Relaxed point defects in NaB5C (P4mm)

Each is one defect in a periodic cell, named by the atoms that it adds and removes. Nearby atoms may have rearranged, and its site needn't be the most stable one. Unless it was free, the lattice is the bulk crystal's, which may come from another functional.

Na in place of one C atom (B60C11Na13, charge -3), loosely relaxed in r2SCAN:
84
Lattice="4.1457 -4.1457 -7.7847 -8.2915 4.1457 -3.8924 8.2915 4.1457 -3.8924" pbc="T T T"
B 2.089 3.312 -13.633
C 2.091 2.08 -12.536
C 6.218 2.056 -12.529
Na 4.238 3.711 -11.719
Na 4.132 -0.058 -11.611
Na 8.299 0.046 -11.642
Na -4.033 0.083 -11.566
Na -0.101 0.109 -11.491
Na -0.113 4.015 -11.502
B -2.023 2.074 -10.969
B 2.087 2.066 -10.967
B 6.231 2.051 -10.956
B 2.07 6.213 -10.948
B -3.355 2.076 -9.973
B -2.085 -0.827 -9.756
B 0.812 2.079 -9.792
B 0.828 -2.064 -9.72
B 6.229 -0.853 -9.745
B 2.076 -0.828 -9.696
B 2.073 0.847 -9.727
B 6.22 0.827 -9.727
B -2.127 0.858 -9.682
B 10.351 0.85 -9.729
B -0.838 2.078 -9.737
B 3.321 2.063 -9.734
B 4.989 2.055 -9.73
B 7.445 2.062 -9.717
B 9.098 2.071 -9.701
B -2.125 3.302 -9.718
B 2.084 3.296 -9.735
B 6.222 3.29 -9.731
B 2.092 4.979 -9.727
B 0.849 6.218 -9.736
B 3.314 -2.058 -9.648
C 2.022 -2.066 -8.6
C 6.291 -2.079 -8.649
C 2.088 2.071 -8.645
C 6.218 2.059 -8.632
C 2.057 6.219 -8.619
Na -0.143 0.144 -7.845
Na -3.938 2.129 -7.845
Na -0.163 3.975 -7.83
Na 4.241 -0.073 -7.684
Na 4.164 4.163 -7.734
B 1.969 -2.071 -7.064
B 2.078 2.068 -7.081
B 6.23 2.089 -7.076
B -2.042 6.236 -7.082
B 2.062 6.21 -7.062
B -1.92 2.053 -6.971
B 3.295 -2.072 -6.046
B 2.08 0.834 -5.858
B 6.216 0.83 -5.883
B 3.322 2.079 -5.881
B 5.004 2.114 -5.875
B 7.46 2.089 -5.864
B -2.062 3.306 -5.86
B 2.08 3.298 -5.854
B -2.059 4.99 -5.854
B -3.284 6.228 -5.862
B -0.821 6.205 -5.866
B 0.848 6.176 -5.852
B 3.302 6.207 -5.859
B 2.053 -0.849 -5.842
B -2.06 0.826 -5.83
B 0.858 2.068 -5.808
B -6.185 3.304 -5.844
B 6.237 3.331 -5.835
B 2.084 4.966 -5.843
B -4.959 2.065 -5.726
B -0.807 2.065 -5.662
B -3.256 2.071 -5.609
C 2.11 2.068 -4.754
C 6.229 2.087 -4.758
C 2.071 -2.075 -4.748
C -2.009 2.069 -4.617
Na 4.251 0.474 -3.959
Na -0.003 0.018 -3.833
B 2.085 2.071 -3.193
B -2.053 2.082 -3.094
B 2.096 0.841 -1.966
B 0.857 2.066 -1.951
B 3.333 2.079 -1.994
B -2.065 0.853 -1.908

Na in place of one C atom (B60C11Na13, charge +2, atomic moments summing to 0.6 μB), loosely relaxed in r2SCAN:
84
Lattice="4.1457 -4.1457 -7.7847 -8.2915 4.1457 -3.8924 8.2915 4.1457 -3.8924" pbc="T T T"
B 0.856 2.105 -13.601
B 7.46 2.109 -13.634
B 2.094 3.337 -13.601
B 6.192 3.328 -13.542
C 2.084 2.072 -12.508
C 6.235 2.061 -12.51
Na 0.027 0.028 -11.633
Na 8.295 0.003 -11.634
Na 4.163 3.122 -11.643
Na 0.038 4.197 -11.628
B 2.051 6.289 -10.967
B 6.241 2.03 -10.931
B 2.055 2.061 -10.932
B -2.037 2.112 -10.85
B -3.394 2.115 -9.931
B 2.076 -0.834 -9.768
B 9.11 2.101 -9.751
B 6.213 3.307 -9.753
B 5.001 -2.05 -9.671
B 7.473 -2.047 -9.685
B 6.236 -0.821 -9.656
B 2.068 0.839 -9.713
B 6.24 0.84 -9.689
B -2.145 0.877 -9.672
B 10.354 0.881 -9.736
B 3.303 2.043 -9.68
B 4.999 2.046 -9.68
B 0.852 2.083 -9.682
B 7.448 2.087 -9.71
B 2.099 3.319 -9.725
B 2.106 5.02 -9.738
B 0.853 6.239 -9.723
B -0.814 2.123 -9.626
B -2.055 3.307 -9.584
C 2.042 -2.073 -8.685
C 2.084 2.09 -8.601
C 6.229 2.086 -8.603
C 2.106 6.256 -8.632
C 6.264 -2.043 -8.546
Na -4.166 1.121 -7.89
Na 0.059 -0.014 -7.763
Na 4.116 0.061 -7.755
Na 0.074 4.197 -7.763
Na 4.149 4.132 -7.727
B -1.945 2.139 -7.158
B 2.003 -2.052 -7.119
B -2.076 6.276 -7.052
B 2.09 6.272 -7.067
B 6.224 2.044 -7.038
B 2.098 2.103 -7.038
B 3.252 -2 -5.969
B -2.06 0.855 -5.951
B 2.034 -0.793 -5.873
B -4.976 2.141 -5.86
B -3.275 2.143 -5.912
B -0.786 2.103 -5.889
B 6.225 3.311 -5.853
B -2.028 3.362 -5.929
B -2.06 5.021 -5.865
B -0.837 6.224 -5.866
B 0.85 6.201 -5.875
B 2.073 0.878 -5.825
B 0.873 2.114 -5.824
B 3.318 2.097 -5.808
B 4.992 2.095 -5.814
B 7.46 2.079 -5.807
B -6.222 3.349 -5.82
B 2.101 3.336 -5.828
B 2.097 5.012 -5.845
B 6.204 0.853 -5.725
C -2.04 2.101 -4.851
C 2.061 -2.01 -4.772
C 2.084 2.108 -4.698
C 6.227 2.129 -4.71
Na 8.235 4.139 -3.914
Na 0.019 0.015 -3.845
Na 4.099 0.216 -3.846
Na 0.041 4.038 -3.82
B -2.058 2.09 -3.239
B 2.089 2.103 -3.112
B -2.069 0.846 -2.011
B -3.304 2.084 -2.01
B -0.836 2.084 -1.96
B 2.082 0.871 -1.878

Na in place of one C atom (B60C11Na13, charge -2, atomic moments summing to 0.6 μB), loosely relaxed in r2SCAN:
84
Lattice="4.1457 -4.1457 -7.7847 -8.2915 4.1457 -3.8924 8.2915 4.1457 -3.8924" pbc="T T T"
B 6.2 3.315 -13.666
B 2.085 3.307 -13.638
C 2.084 2.074 -12.531
C 6.223 2.055 -12.533
Na 4.223 3.746 -11.735
Na 4.154 -0.037 -11.602
Na 8.292 0.045 -11.644
Na -4.036 0.076 -11.567
Na -0.121 0.129 -11.477
Na -0.129 4.017 -11.504
B -2.03 2.071 -10.953
B 2.071 2.065 -10.96
B 6.228 2.061 -10.959
B 2.077 6.206 -10.958
B -3.36 2.066 -9.967
B 0.805 2.079 -9.75
B 0.834 -2.063 -9.737
B 3.312 -2.055 -9.661
B 5.012 -2.079 -9.72
B 2.073 -0.826 -9.699
B 6.232 -0.849 -9.747
B -2.136 0.844 -9.696
B 2.067 0.848 -9.724
B 6.216 0.831 -9.728
B 10.339 0.844 -9.74
B -0.871 2.074 -9.655
B 3.308 2.064 -9.732
B 4.984 2.061 -9.734
B 7.437 2.063 -9.715
B 9.093 2.07 -9.709
B -2.136 3.306 -9.718
B 2.078 3.296 -9.739
B 6.222 3.293 -9.724
B 2.09 4.975 -9.736
B 0.856 6.218 -9.74
C 2.019 -2.065 -8.612
C 6.294 -2.079 -8.639
C 2.079 2.075 -8.638
C 6.207 2.065 -8.632
C 2.067 6.211 -8.628
Na -3.943 2.192 -7.874
Na -0.13 0.101 -7.837
Na -0.13 4.006 -7.842
Na 4.254 -0.079 -7.669
Na 4.148 4.136 -7.726
B 1.958 -2.072 -7.075
B 2.079 2.065 -7.074
B 6.229 2.095 -7.075
B -2.041 6.229 -7.079
B 2.065 6.197 -7.068
B -1.909 2.048 -6.964
B 3.282 -2.083 -6.051
B 2.051 -0.852 -5.85
B 2.089 0.829 -5.858
B 6.212 0.83 -5.891
B 3.327 2.078 -5.872
B 5.012 2.115 -5.87
B 7.46 2.086 -5.86
B -3.281 6.221 -5.858
B -0.825 6.205 -5.855
B 0.852 6.174 -5.854
B 3.298 6.21 -5.861
B -2.043 0.827 -5.783
B -4.964 2.059 -5.765
B 0.876 2.063 -5.805
B -6.185 3.302 -5.845
B -2.041 3.3 -5.803
B 2.089 3.296 -5.849
B 6.242 3.334 -5.834
B -2.053 4.985 -5.842
B 2.086 4.961 -5.84
B -3.241 2.063 -5.681
B -0.79 2.061 -5.699
C 2.073 -2.079 -4.76
C 6.235 2.089 -4.756
C 2.118 2.066 -4.747
C -2.005 2.076 -4.64
Na 4.229 0.508 -3.964
Na 0.017 -0.005 -3.828
B 2.095 2.07 -3.186
B -2.047 2.089 -3.11
B 2.098 0.84 -1.964
B 3.332 2.08 -1.982
B -2.061 0.856 -1.913

B in place of one Na atom (B61C12Na11, charge -2), loosely relaxed in r2SCAN:
84
Lattice="4.1457 -4.1457 -7.7847 -8.2915 4.1457 -3.8924 8.2915 4.1457 -3.8924" pbc="T T T"
B 2.121 3.378 -13.662
B 0.851 2.106 -13.632
B 6.212 3.301 -13.569
C 1.948 2.088 -12.51
C 6.398 2.052 -12.491
Na 4.189 4.075 -11.816
Na 4.192 0.01 -11.654
Na 0.048 4.138 -11.678
Na -0.03 0.008 -11.618
Na 8.325 0.09 -11.635
B -2.065 2.056 -10.959
B 2.03 2.088 -10.967
B 6.297 2.062 -10.959
B 2.086 6.238 -10.975
B -3.3 2.07 -9.752
B 3.307 2.07 -9.759
B 4.998 2.063 -9.76
B 2.085 4.999 -9.752
B 3.329 -2.059 -9.724
B 5.008 -2.06 -9.722
B 2.076 -0.837 -9.75
B 6.251 -0.832 -9.716
B -2.045 0.846 -9.716
B 2.064 0.852 -9.741
B 6.245 0.85 -9.712
B 10.325 0.9 -9.728
B -0.838 2.107 -9.725
B 0.843 2.092 -9.713
B 7.457 2.102 -9.694
B 9.129 2.171 -9.718
B -2.077 3.316 -9.747
B 2.085 3.315 -9.745
B 6.214 3.298 -9.744
B 0.864 6.228 -9.725
C 2.154 6.243 -8.659
C 2.09 -2.056 -8.633
C 6.24 -2.08 -8.634
C -2.073 2.099 -8.633
C 2.091 2.09 -8.632
C 6.202 2.092 -8.623
Na -0.029 -0.058 -7.765
Na -4.146 4.131 -7.758
Na 0 4.177 -7.79
Na 4.144 -0.025 -7.743
Na 4.128 4.186 -7.748
B 2.076 -2.037 -7.065
B -2.063 2.078 -7.07
B 2.077 2.113 -7.068
B 6.204 2.092 -7.067
B -2.058 6.19 -7.08
B 2.192 6.256 -7.1
B -0.609 7.272 -6.836
B 0.722 6.508 -6.346
B 3.296 -2.028 -5.861
B -2.069 0.823 -5.855
B 6.2 0.851 -5.861
B -3.3 2.029 -5.863
B -4.965 2.06 -5.9
B -0.846 2.06 -5.856
B 0.833 2.102 -5.852
B 4.978 2.112 -5.85
B -6.197 3.314 -5.853
B 2.022 3.377 -5.852
B -0.794 5.927 -5.871
B 3.349 6.217 -5.859
B 2.077 -0.776 -5.836
B 2.08 0.898 -5.836
B 7.457 2.08 -5.849
B 3.291 2.161 -5.841
B -2.114 3.273 -5.814
B 6.238 3.313 -5.826
B -2.067 4.929 -5.778
B 1.94 5.076 -5.812
C 6.219 2.059 -4.754
C 2.069 -2.023 -4.744
C -2.069 2.041 -4.743
C 2.053 2.128 -4.743
Na 0.02 0.003 -3.78
B -2.038 2.062 -3.177
B 2.067 2.107 -3.177
B 2.099 0.852 -1.959
B -3.276 2.061 -1.982
B 3.322 2.085 -1.982
B -2.039 0.847 -1.923

B in place of one Na atom (B61C12Na11, charge -3, atomic moments summing to 0.5 μB), relaxed in r2SCAN:
84
Lattice="4.1457 -4.1457 -7.7847 -8.2915 4.1457 -3.8924 8.2915 4.1457 -3.8924" pbc="T T T"
B 2.094 3.285 -13.651
B 6.29 3.238 -13.595
C 6.234 2 -12.522
C 2.099 2.054 -12.55
Na 4.147 -0.02 -11.656
Na 4.194 4.185 -11.73
Na -0.112 -0.006 -11.613
Na 8.337 -0.032 -11.627
Na -0.072 4.118 -11.603
B 6.205 2.027 -10.956
B 2.087 2.062 -10.997
B 2.084 6.201 -10.985
B -2.214 2.03 -10.945
B -3.593 1.264 -10.195
B 2.042 -0.854 -9.751
B 2.028 0.835 -9.774
B 10.356 0.822 -9.754
B -0.857 2.041 -9.763
B 0.807 2.065 -9.839
B 3.28 2.072 -9.768
B 2.043 3.292 -9.765
B 2.077 4.975 -9.752
B 3.296 -2.074 -9.703
B 6.214 -0.874 -9.735
B 6.168 0.807 -9.727
B 7.408 2.018 -9.704
B 9.041 2.008 -9.705
B 4.948 2.06 -9.744
B 6.198 3.269 -9.731
B 0.865 6.229 -9.746
B -2.121 0.758 -9.612
B -2.122 3.292 -9.63
C 2.028 2.056 -8.668
C 2.007 -2.087 -8.639
C 6.232 -2.109 -8.641
C 6.172 2.035 -8.624
C 2.1 6.203 -8.643
C -1.79 2.016 -8.544
Na 3.957 0.261 -8.022
Na -4.063 4.039 -7.861
Na -0.069 0.01 -7.764
Na -0.067 4.056 -7.791
Na 4.168 4.152 -7.743
B 1.892 -2.09 -7.094
B 2.042 2.039 -7.087
B 6.214 2.038 -7.059
B -2.038 6.211 -7.081
B 2.081 6.192 -7.068
B -1.932 2.03 -7.043
B 4.691 -1.296 -6.398
B 3.26 -2.051 -6.062
B 1.981 -0.883 -5.873
B 2.05 0.792 -5.868
B -4.957 2.04 -5.869
B -3.27 2.039 -5.851
B 3.318 2.011 -5.874
B 5.012 2.053 -5.853
B 7.478 2.118 -5.853
B -6.181 3.285 -5.851
B 2.083 3.256 -5.857
B 2.086 4.923 -5.851
B -2.047 4.962 -5.856
B 3.317 6.12 -5.851
B -3.283 6.19 -5.864
B -0.814 6.2 -5.865
B 0.866 6.168 -5.856
B -2.051 0.81 -5.818
B 6.306 0.833 -5.807
B -0.815 2.034 -5.753
B 0.853 2.036 -5.815
B -2.041 3.27 -5.834
B 6.231 3.306 -5.844
C 2.033 -2.103 -4.767
C 2.107 2.031 -4.756
C -2.079 2.048 -4.711
C 6.244 2.079 -4.747
Na 0.007 -0.042 -3.783
B 2.098 2.04 -3.185
B -2.093 2.055 -3.166
B -2.067 0.834 -1.952
B 2.089 0.818 -1.951
B -3.317 2.041 -1.974
B 0.845 2.046 -1.955
B 3.326 2.059 -1.969

C in place of one Na atom (B60C13Na11, charge -1), loosely relaxed in r2SCAN:
84
Lattice="4.1457 -4.1457 -7.7847 -8.2915 4.1457 -3.8924 8.2915 4.1457 -3.8924" pbc="T T T"
C 2.947 3.577 -14.325
B 5.036 2.036 -13.555
B 3.375 2.256 -13.554
B 6.235 3.294 -13.626
B 1.705 3.3 -13.465
C 2.072 1.967 -12.465
C 6.284 2.065 -12.506
Na 4.203 4.181 -11.696
Na -0.026 0.012 -11.636
Na 4.127 0.02 -11.629
Na -0.094 4.161 -11.546
B -2.073 2.059 -10.962
B 2.086 6.202 -10.965
B 2.081 2.028 -10.931
B 6.271 2.065 -10.948
B 10.599 0.794 -10.037
B 2.075 -0.822 -9.755
B 6.197 -0.865 -9.737
B -2.077 0.838 -9.741
B 2.095 0.841 -9.692
B 6.228 0.822 -9.733
B 9.199 1.923 -9.727
B 7.499 2.014 -9.72
B -3.282 2.096 -9.744
B -0.825 2.067 -9.735
B 0.861 2.067 -9.715
B 3.328 2.077 -9.726
B 5.023 2.077 -9.736
B -2.045 3.306 -9.729
B 2.093 3.297 -9.726
B 6.283 3.298 -9.721
B 2.082 4.977 -9.731
B 0.837 6.205 -9.732
C 2.083 -2.034 -8.659
C 6.188 -2.095 -8.632
C -2.056 2.068 -8.638
C 2.094 2.077 -8.61
C 6.249 2.051 -8.627
C 2.06 6.209 -8.624
Na 0.011 -0.017 -7.768
Na 4.153 -0.04 -7.758
Na -4.189 4.127 -7.742
Na 0.027 4.225 -7.742
Na 4.139 4.158 -7.731
B 2.107 -1.979 -7.108
B -2.064 2.08 -7.081
B 2.074 2.077 -7.052
B 6.214 2.064 -7.064
B 2.06 6.221 -7.052
B -2.058 6.39 -7.082
B -3.295 2.098 -5.85
B -0.837 2.116 -5.85
B 4.973 2.057 -5.851
B -2.063 3.348 -5.894
B 6.203 3.318 -5.868
B 3.339 -2.02 -5.844
B 2.047 -0.843 -5.844
B 2.024 0.833 -5.828
B 6.213 0.844 -5.827
B -2.043 0.861 -5.847
B 3.293 2.035 -5.834
B -4.989 2.077 -5.833
B 0.838 2.094 -5.842
B 7.438 2.085 -5.83
B -6.244 3.29 -5.837
B 2.096 3.297 -5.825
B 2.128 4.973 -5.824
B -2.061 5.057 -5.848
B -3.406 6.188 -5.819
B 3.33 6.218 -5.85
C -2.065 2.113 -4.757
C 6.194 2.112 -4.752
C 2.123 -2.071 -4.749
C 2.057 2.068 -4.729
Na 4.117 4.136 -3.903
Na 0.001 -0.002 -3.761
B -2.068 2.108 -3.193
B 2.045 2.059 -3.168
B -2.078 0.86 -1.964
B -3.295 2.097 -1.972
B -0.849 2.083 -1.962
B 1.991 0.816 -1.943
B 3.243 1.997 -1.948
B 0.809 2.068 -1.943

One interstitial Na atom (B125C25Na26, charge +1), relaxed in r2SCAN:
176
Lattice="-8.2915 8.2915 3.8924 0 -4.1457 11.6771 4.1457 12.4372 0" pbc="T T T"
B 2.073 6.219 0.721
B 2.052 10.362 0.711
B -0.849 2.124 1.89
B 0.849 2.122 1.89
B -2.092 3.322 1.933
B -2.085 4.997 1.94
B -3.305 6.229 1.945
B -0.843 6.217 1.946
B 0.841 6.21 1.944
B 2.059 7.446 1.94
B -2.069 7.454 1.95
B 2.051 9.121 1.934
B 3.296 10.318 1.889
B 0.837 10.372 1.945
B 2.092 11.589 1.949
B 0.838 14.507 1.944
B -2.067 9.137 1.95
B -0.842 10.372 1.95
B 2.093 13.29 1.951
C -2.073 2.102 3.042
C -6.208 6.22 3.045
C 2.072 6.22 3.048
C 2.072 10.34 3.042
C -2.076 6.22 3.05
C -2.073 10.368 3.052
C -2.07 14.507 3.052
Na 0.002 -1.078 3.879
Na -0.004 1.073 3.877
Na -4.154 4.158 3.922
Na -0.009 4.308 3.931
Na -4.131 8.296 3.916
Na -0.03 8.277 3.934
Na -4.131 12.444 3.921
Na -0.042 12.44 3.932
Na -4.144 16.549 3.897
B -2.093 2.112 4.626
B -6.199 6.217 4.602
B -2.076 6.223 4.618
B 2.075 6.217 4.618
B 2.05 10.33 4.624
B -6.199 10.367 4.604
B -2.073 10.368 4.616
B -2.071 14.503 4.615
B -2.057 0.85 5.831
B -3.31 2.067 5.847
B 2.085 4.991 5.849
B -4.985 6.228 5.837
B -3.306 6.235 5.844
B -0.845 6.218 5.846
B 0.841 6.21 5.844
B -6.24 7.441 5.842
B 2.061 7.444 5.847
B -2.069 7.456 5.842
B -6.239 9.141 5.843
B -2.069 9.135 5.84
B -4.983 10.357 5.837
B -3.303 10.359 5.841
B -0.846 10.371 5.843
B 0.833 10.369 5.846
B -6.197 11.609 5.826
B -2.08 11.595 5.844
B 2.087 11.589 5.83
B -6.205 13.284 5.833
B -2.078 13.276 5.843
B -4.987 14.521 5.837
B -3.303 14.514 5.837
B -0.843 14.498 5.842
B -2.059 15.733 5.833
B -2.05 17.409 5.824
B -3.297 18.605 5.781
B -0.851 2.121 5.883
B 0.852 2.115 5.883
B -2.097 3.323 5.858
B -2.089 4.999 5.851
B 2.05 9.118 5.854
B 3.294 10.319 5.881
C -6.219 6.19 6.933
C -2.076 6.228 6.946
C 2.073 6.218 6.945
C -6.218 10.39 6.934
C -2.075 10.363 6.945
C 2.059 10.364 6.948
C -2.073 14.509 6.943
C -2.087 2.074 6.95
Na -4.134 4.131 7.85
Na -4.106 8.291 7.836
Na -0.007 8.288 7.843
Na -4.121 12.444 7.836
Na -0.019 12.43 7.849
Na -4.139 16.421 7.838
Na 0.007 0.002 7.873
Na -0.002 4.173 7.86
B -2.08 2.072 8.514
B -6.199 6.181 8.516
B -2.076 6.223 8.511
B 2.073 6.219 8.508
B -6.196 10.398 8.517
B -2.072 10.361 8.51
B 2.066 10.367 8.511
B -2.068 14.506 8.51
B -0.843 -2.073 9.731
B -2.074 -0.841 9.733
B -2.073 0.842 9.736
B -3.304 2.07 9.739
B -0.841 2.074 9.73
B 0.845 2.072 9.732
B -2.075 3.304 9.733
B 2.074 3.304 9.734
B -6.199 4.967 9.747
B -2.075 4.988 9.732
B 2.072 4.988 9.73
B -4.981 6.219 9.738
B -3.301 6.22 9.738
B -0.843 6.218 9.73
B 0.839 6.218 9.726
B -6.234 7.439 9.722
B -2.072 7.449 9.737
B 2.069 7.45 9.731
B -6.232 9.138 9.724
B -2.07 9.13 9.735
B 2.069 9.134 9.73
B -4.979 10.359 9.741
B -3.3 10.357 9.736
B -0.843 10.363 9.732
B 0.838 10.366 9.731
B -6.196 11.61 9.749
B -2.076 11.591 9.734
B -2.075 13.272 9.733
B -4.986 14.516 9.737
B -3.301 14.509 9.737
B -0.839 14.498 9.736
B -2.06 15.729 9.743
B -7.441 6.171 9.774
C -2.071 2.075 10.837
C -6.206 6.215 10.84
C -2.069 6.217 10.837
C 2.062 6.218 10.83
C -6.204 10.364 10.842
C -2.071 10.361 10.837
C 2.065 10.364 10.83
C -2.071 14.5 10.837
Na 0 0.036 11.686
Na -4.134 4.141 11.73
Na -0.021 4.139 11.707
Na -4.121 8.287 11.737
Na -0.025 8.293 11.707
Na 4.144 8.288 11.666
Na -4.131 12.438 11.742
Na -0.018 12.448 11.711
Na -4.143 16.56 11.755
B -2.072 2.081 12.4
B -6.211 6.219 12.403
B -2.071 6.219 12.402
B -6.21 10.363 12.406
B -2.073 10.365 12.402
B 2.055 10.37 12.388
B -2.072 14.505 12.399
B -4.985 2.076 13.617
B -6.217 3.303 13.62
B -6.215 4.987 13.622
B -7.447 6.218 13.625
B -4.982 6.217 13.621
B -3.301 6.219 13.625
B -6.213 7.449 13.625
B -2.074 7.452 13.625
B -6.213 9.133 13.627
B -2.073 9.133 13.624
B -4.984 10.366 13.629
B -3.301 10.365 13.628
B -0.842 10.36 13.626
B -2.068 11.595 13.628
B -2.068 13.279 13.626
B -4.989 14.51 13.627
B -3.302 14.508 13.627
C -6.208 6.217 14.723
C -6.218 10.364 14.728

C in place of one B atom (B124C26Na25, charge +1), relaxed in r2SCAN:
175
Lattice="-8.2915 8.2915 3.8924 0 -4.1457 11.6771 4.1457 12.4372 0" pbc="T T T"
B 2.078 6.232 0.702
B 2.077 10.353 0.722
B -0.835 2.069 1.903
B 0.845 2.072 1.915
B -2.06 3.303 1.943
B -2.07 4.987 1.946
B -3.302 6.214 1.949
B -0.841 6.217 1.943
B 0.841 6.207 1.932
B -2.068 7.448 1.946
B 2.072 7.438 1.942
B -2.072 9.132 1.949
B -0.838 10.361 1.942
B 0.843 10.359 1.941
B 2.074 11.588 1.945
B 2.083 13.273 1.941
B 0.856 14.509 1.948
B 2.074 9.125 1.952
B 3.303 10.358 1.957
C -2.042 2.069 3.041
C -2.068 6.216 3.05
C 2.073 6.189 3.032
C -2.053 10.365 3.049
C -2.067 14.518 3.048
C -6.219 6.201 3.066
C 2.067 10.36 3.052
Na -4.139 4.14 3.942
Na -4.056 8.192 3.892
Na 0.012 8.288 3.944
Na 0.006 12.437 3.941
Na -4.038 12.539 3.877
Na -4.136 16.587 3.927
Na -0.046 -0.054 3.989
Na -0.041 4.188 3.979
B -2.058 2.073 4.61
B -6.218 6.207 4.631
B -2.072 6.217 4.618
B 2.073 6.207 4.603
B -2.061 10.368 4.605
B 2.07 10.365 4.62
B -2.065 14.528 4.617
C -6.219 10.363 4.673
B -2.073 0.843 5.84
B -3.299 2.078 5.832
B -0.839 2.072 5.837
B 0.841 2.072 5.819
B -2.067 3.306 5.837
B -2.075 4.989 5.843
B 2.073 4.986 5.829
B -3.303 6.221 5.846
B -0.842 6.222 5.841
B 0.841 6.216 5.831
B 2.069 7.447 5.826
B -6.22 7.455 5.819
B -2.073 7.452 5.839
B -6.218 9.136 5.81
B -2.084 9.136 5.834
B 2.066 9.132 5.842
B -4.989 10.366 5.806
B -3.309 10.37 5.793
B -0.853 10.368 5.84
B -6.219 11.594 5.802
B -2.082 11.604 5.832
B 2.067 11.596 5.846
B -6.214 13.275 5.785
B -2.07 13.29 5.839
B -4.982 14.504 5.829
B -3.3 14.519 5.839
B -0.837 14.519 5.843
B -4.985 6.231 5.861
B 0.835 10.365 5.851
B 3.298 10.364 5.854
B -2.07 15.752 5.855
B -2.07 17.438 5.867
B -3.306 18.664 5.862
C -2.07 2.076 6.938
C -2.073 6.222 6.945
C 2.07 6.216 6.932
C -6.217 10.367 6.901
C -2.103 10.37 6.931
C 2.069 10.363 6.948
C -2.071 14.515 6.948
C -6.218 6.25 6.97
Na -0.011 -0.004 7.837
Na -0.009 4.154 7.828
Na 0.005 8.288 7.829
Na -0.004 12.448 7.836
Na -4.142 4.139 7.851
Na -4.098 8.248 7.879
Na -4.102 12.487 7.873
Na -4.143 16.583 7.856
B -2.077 2.078 8.504
B -2.08 6.221 8.512
B 2.071 6.223 8.499
B -6.219 10.36 8.483
B -2.09 10.37 8.499
B 2.078 10.365 8.511
B -2.072 14.52 8.517
B -6.22 6.233 8.553
B -2.077 -0.84 9.732
B -2.077 0.845 9.727
B -3.305 2.077 9.734
B -0.842 2.077 9.723
B 0.844 2.076 9.718
B -2.073 3.307 9.732
B 2.076 3.307 9.711
B -2.077 4.99 9.735
B 2.072 4.988 9.715
B -3.307 6.221 9.748
B -0.845 6.22 9.734
B 0.839 6.216 9.727
B 2.068 7.448 9.73
B -2.074 7.452 9.735
B -6.219 9.131 9.721
B -2.075 9.137 9.725
B 2.067 9.133 9.733
B -4.986 10.364 9.711
B -3.306 10.368 9.729
B -0.846 10.368 9.711
B 0.836 10.366 9.725
B -6.219 11.596 9.711
B -2.075 11.6 9.729
B -2.072 13.286 9.741
B -4.988 14.511 9.726
B -3.304 14.515 9.74
B -0.842 14.517 9.741
B -2.074 15.747 9.75
B -0.849 -2.073 9.761
B -6.221 4.993 9.775
B -7.454 6.221 9.781
B -4.99 6.223 9.781
B -6.222 7.453 9.779
C -2.071 2.075 10.832
C -2.074 6.221 10.839
C 2.07 6.209 10.83
C -6.218 10.364 10.811
C -2.069 10.366 10.827
C 2.051 10.366 10.833
C -2.074 14.516 10.847
C -6.221 6.223 10.904
Na -0.101 0.089 11.658
Na -4.144 4.141 11.723
Na -0.013 4.157 11.704
Na 4.042 8.191 11.673
Na -4.129 8.288 11.726
Na -0.006 8.288 11.71
Na -4.141 12.448 11.711
Na -0.008 12.447 11.708
Na -4.155 16.573 11.729
B -2.075 2.074 12.398
B -2.08 6.219 12.403
B -6.216 10.358 12.383
B -2.058 10.366 12.394
B 2.063 10.364 12.39
B -2.071 14.522 12.414
B -6.221 6.217 12.5
B -4.986 2.074 13.638
B -2.065 7.451 13.625
B -6.214 9.14 13.638
B -2.06 9.137 13.622
B -4.98 10.369 13.608
B -3.293 10.369 13.613
B -0.83 10.367 13.627
B -2.062 11.598 13.617
B -2.069 13.279 13.629
B -4.99 14.508 13.62
B -3.305 14.507 13.634
B -6.219 3.3 13.666
B -6.22 4.982 13.724
B -7.458 6.22 13.722
B -4.981 6.22 13.719
B -3.298 6.221 13.654
B -6.218 7.457 13.715
C -6.214 10.384 14.71
C -6.217 6.223 14.837
